Relaxed structures: R-3m Bi2Te2S(0001) on P63/mmc BN(0001)

1 cell of Bi2Te2S(0001) on 3 of BN(0001), with [11-20] along [1-100]; the film is strained by +1.8% and +1.8% in the plane and −2.4% along its normal. The learned potential PET-MAD placed the film on the substrate, for up to three pairs of terminations. DFT then relaxed up to 6 Å on each side of the interface, with the rest of the substrate held and the rest of the film rigid, and the same atoms of each slab alone.

The interface (18 B, 6 Bi, 18 N, 3 S and 6 Te atoms), relaxed in r2SCAN+rVV10:
51
Lattice="0 4.3341 0 -3.7534 -2.1671 0 0 0 60.48" pbc="T T F"
B -3.737 -0.722 6.805
N -3.737 0.723 6.805
N -1.235 0.723 6.805
B -2.486 1.445 6.805
N -2.486 2.89 6.805
B -1.234 3.612 6.805
B -1.261 0.713 10.128
N -2.512 1.436 10.128
N -0.01 1.436 10.128
B -2.512 2.88 10.128
B -0.01 2.88 10.128
N -1.261 3.603 10.128
N -2.502 -1.445 13.497
B -1.251 -0.722 13.497
N -1.251 0.722 13.497
B -2.502 1.445 13.497
B 0 1.445 13.497
N 0 2.889 13.497
B -2.502 -1.445 16.732
N -1.251 -0.722 16.732
B -1.251 0.722 16.732
N -2.502 1.445 16.732
N 0 1.445 16.732
B 0 2.889 16.732
N -2.505 -1.443 20.079
B -1.254 -0.72 20.078
N -1.254 0.725 20.079
B -2.505 1.447 20.078
B -0.003 1.447 20.078
N -0.002 2.892 20.079
B -2.526 -1.449 23.413
N -1.275 -0.727 23.412
B -1.275 0.718 23.412
N -2.526 1.441 23.412
N -0.024 1.441 23.413
B -0.024 2.885 23.413
Te -2.53 -0.007 26.922
Bi -1.275 2.169 28.661
S -0.03 -0.01 30.358
Bi -2.527 0 32.056
Te -1.276 2.166 33.797
Te -0.017 0.004 36.859
Bi -2.52 0.003 38.599
S -1.271 2.169 40.299
Bi -0.025 0 42.001
Te -2.527 -0.002 43.743
Te -1.268 2.171 46.805
Bi -0.018 0.003 48.545
S -2.518 0.004 50.23
Bi -1.27 2.172 51.941
Te -0.014 0.004 53.674

The strained slab of R-3m Bi2Te2S(0001) alone (6 Bi, 3 S and 6 Te atoms), relaxed in r2SCAN+rVV10:
15
Lattice="0 4.3341 0 -3.7534 -2.1671 0 0 0 40.32" pbc="T T F"
Te -2.53 -0.007 6.782
Bi -1.279 2.161 8.516
S -0.029 -0.009 10.229
Bi -2.536 -0.011 11.92
Te -1.284 2.155 13.661
Te -0.025 -0.007 16.724
Bi -2.528 -0.008 18.463
S -1.279 2.158 20.164
Bi -0.033 -0.011 21.865
Te -2.535 -0.013 23.607
Te -1.276 2.16 26.669
Bi -0.026 -0.008 28.409
S -2.526 -0.007 30.094
Bi -1.278 2.162 31.805
Te -0.022 -0.007 33.538
